Relaxed structures: Pnma Ca2Si(011) on Pnnm InS(100)

1 cell of Ca2Si(011) on 2 of InS(100), with [100] along [001]; the film is strained by +4.9% and +4.2% in the plane and −2.5% along its normal. The learned potential PET-MAD placed the film on the substrate, for up to three pairs of terminations. DFT then relaxed up to 6 Å on each side of the interface, with the rest of the substrate held and the rest of the film rigid, and the same atoms of each slab alone.

The interface (48 Ca, 40 In, 40 S and 24 Si atoms), relaxed in r2SCAN+rVV10:
152
Lattice="7.9088 0 0 0 10.6999 0 0 0 64" pbc="T T F"
S 0.004 6.6 7.755
S 3.959 6.6 7.755
In 1.982 6.918 9.088
In 5.936 6.918 9.088
S 1.981 9.19 10.24
S 5.935 9.19 10.24
In 1.972 4.712 10.954
In 5.926 4.712 10.954
In 0.004 9.355 11.797
In 3.958 9.355 11.797
S 3.949 3.404 11.958
S 7.903 3.404 11.958
S 0.005 6.921 12.615
S 3.959 6.921 12.615
In 3.954 1.146 13.094
In 7.908 1.146 13.094
In 1.982 6.64 14.227
In 5.937 6.64 14.227
S 1.977 1.636 14.656
S 5.932 1.636 14.656
S 1.977 9.064 14.825
S 5.932 9.064 14.825
In 1.977 4.075 15.301
In 5.932 4.075 15.301
In 0 9.425 16.425
In 3.954 9.425 16.425
S 0 3.714 16.9
S 3.954 3.714 16.9
S 0 6.986 17.069
S 3.954 6.986 17.069
In 0 1.275 17.545
In 3.954 1.275 17.545
In 1.977 6.625 18.668
In 5.932 6.625 18.668
S 1.977 1.636 19.144
S 5.932 1.636 19.144
S 1.977 9.064 19.313
S 5.932 9.064 19.313
In 1.977 4.075 19.789
In 5.932 4.075 19.789
In 0 9.425 20.912
In 3.954 9.425 20.912
S 0 3.714 21.388
S 3.954 3.714 21.388
S 0 6.986 21.557
S 3.954 6.986 21.557
In 0 1.275 22.032
In 3.954 1.275 22.032
In 1.977 6.625 23.156
In 5.932 6.625 23.156
S 1.977 1.636 23.632
S 5.932 1.636 23.632
S 1.977 9.064 23.801
S 5.932 9.064 23.801
In 1.977 4.075 24.276
In 5.932 4.075 24.276
In 0 9.425 25.4
In 3.954 9.425 25.4
S 7.906 3.713 25.883
S 3.943 3.764 25.856
S 0.075 6.992 26.031
S 3.871 6.971 25.984
In 3.907 1.319 26.382
In 7.887 1.268 26.527
In 5.93 6.764 27.53
In 1.994 6.645 27.683
S 1.981 1.685 28.126
S 5.861 1.778 28.053
S 5.88 9.136 28.111
In 5.932 4.266 28.781
In 1.907 4.144 28.906
S 2.171 8.654 29.116
In 4.001 1.137 30.033
In 4.631 8.741 30.275
S 3.998 3.824 30.39
S 7.798 3.757 30.416
In 0.095 0.872 30.727
In 0.407 8.296 31.014
S 1.904 1.838 32.577
Ca 7.699 5.466 32.671
Ca 3.256 10.25 32.703
S 5.88 0.777 32.768
Ca 4.359 3.235 33.167
Ca 6.11 8.584 33.298
Si 1.187 8.443 33.77
Si 1.495 3.381 34.193
Ca 0.419 0.579 34.644
Si 5.509 5.907 34.703
Ca 2.561 6.002 34.752
Si 5.209 0.583 34.915
Ca 7.134 3.822 36.087
Ca 3.43 9.178 36.13
Ca 7.524 7.693 36.423
Ca 3.206 2.513 36.585
Ca 6.293 0.354 37.611
Ca 4.593 5.755 37.563
Si 1.412 0.16 37.776
Si 1.487 5.506 37.779
Si 5.441 3.049 38.815
Si 5.367 8.398 38.812
Ca 0.663 2.806 39.049
Ca 2.234 8.156 39.05
Ca 3.585 0.76 40.074
Ca 7.221 6.108 40.071
Ca 3.269 4.821 40.657
Ca 7.538 10.17 40.655
Ca 6.186 2.775 41.681
Ca 4.62 8.126 41.68
Si 1.412 2.537 41.912
Si 1.487 7.883 41.915
Si 5.367 0.075 42.948
Si 5.441 5.427 42.951
Ca 0.663 5.183 43.185
Ca 2.234 10.534 43.185
Ca 3.585 3.137 44.21
Ca 7.221 8.485 44.206
Ca 7.538 1.847 44.791
Ca 3.269 7.198 44.792
Ca 6.186 5.153 45.817
Ca 4.62 10.503 45.815
Si 1.412 4.914 46.048
Si 1.487 10.26 46.051
Si 5.367 2.452 47.084
Si 5.441 7.804 47.086
Ca 2.234 2.211 47.321
Ca 0.663 7.56 47.321
Ca 7.221 0.162 48.342
Ca 3.585 5.514 48.346
Ca 7.538 4.224 48.926
Ca 3.269 9.575 48.928
Ca 4.62 2.18 49.951
Ca 6.186 7.53 49.953
Si 1.487 1.938 50.187
Si 1.412 7.291 50.183
Si 5.367 4.83 51.219
Si 5.441 10.181 51.222
Ca 2.234 4.588 51.457
Ca 0.663 9.938 51.456
Ca 7.162 2.597 52.504
Ca 3.646 7.949 52.507
Ca 3.479 1.095 52.965
Ca 7.33 6.444 52.965
Ca 4.235 4.431 54.211
Ca 6.572 9.784 54.215
Si 1.237 4.455 54.322
Si 1.658 9.806 54.321
Si 5.636 1.857 55.258
Si 5.174 7.208 55.258
Ca 0.75 1.716 55.546
Ca 2.146 7.063 55.547
Ca 6.798 4.734 56.174
Ca 4.002 10.086 56.175

The strained slab of Pnma Ca2Si(011) alone (48 Ca and 24 Si atoms), relaxed in r2SCAN+rVV10:
72
Lattice="7.9088 0 0 0 10.6999 0 0 0 38.4" pbc="T T F"
Ca 2.842 0.294 7.542
Ca 0.073 5.645 7.543
Ca 4.735 3.31 8.142
Ca 6.091 8.661 8.142
Si 1.697 3.135 8.482
Si 1.218 8.485 8.482
Si 5.187 0.565 9.368
Si 5.637 5.915 9.368
Ca 0.286 0.558 9.5
Ca 2.63 5.907 9.499
Ca 7.438 3.898 10.723
Ca 3.388 9.247 10.722
Ca 3.218 2.411 11.191
Ca 7.607 7.761 11.192
Ca 6.167 0.385 12.251
Ca 4.656 5.734 12.25
Si 1.422 0.177 12.472
Si 1.497 5.523 12.476
Si 5.451 3.066 13.511
Si 5.377 8.415 13.508
Ca 0.673 2.823 13.745
Ca 2.243 8.173 13.746
Ca 3.594 0.777 14.77
Ca 7.231 6.125 14.767
Ca 3.279 4.838 15.353
Ca 7.548 10.187 15.351
Ca 6.195 2.792 16.377
Ca 4.629 8.143 16.376
Si 1.422 2.554 16.608
Si 1.497 7.9 16.611
Si 5.377 0.092 17.644
Si 5.451 5.443 17.647
Ca 0.673 5.2 17.881
Ca 2.243 10.55 17.881
Ca 3.594 3.154 18.906
Ca 7.231 8.502 18.902
Ca 7.548 1.864 19.487
Ca 3.279 7.215 19.488
Ca 6.195 5.17 20.513
Ca 4.629 10.52 20.511
Si 1.422 4.931 20.744
Si 1.497 10.277 20.747
Si 5.377 2.469 21.78
Si 5.451 7.821 21.782
Ca 2.243 2.228 22.017
Ca 0.673 7.577 22.017
Ca 7.231 0.179 23.038
Ca 3.594 5.531 23.042
Ca 7.548 4.241 23.622
Ca 3.279 9.592 23.624
Ca 4.629 2.197 24.647
Ca 6.195 7.547 24.649
Si 1.497 1.955 24.883
Si 1.422 7.308 24.879
Si 5.377 4.846 25.916
Si 5.451 10.198 25.918
Ca 2.243 4.605 26.153
Ca 0.673 9.954 26.153
Ca 7.172 2.614 27.2
Ca 3.655 7.966 27.203
Ca 3.489 1.112 27.66
Ca 7.339 6.461 27.661
Ca 4.245 4.448 28.907
Ca 6.582 9.801 28.911
Si 1.247 4.471 29.018
Si 1.668 9.823 29.017
Si 5.646 1.874 29.954
Si 5.183 7.225 29.954
Ca 0.76 1.733 30.242
Ca 2.156 7.08 30.243
Ca 6.808 4.751 30.87
Ca 4.011 10.103 30.871
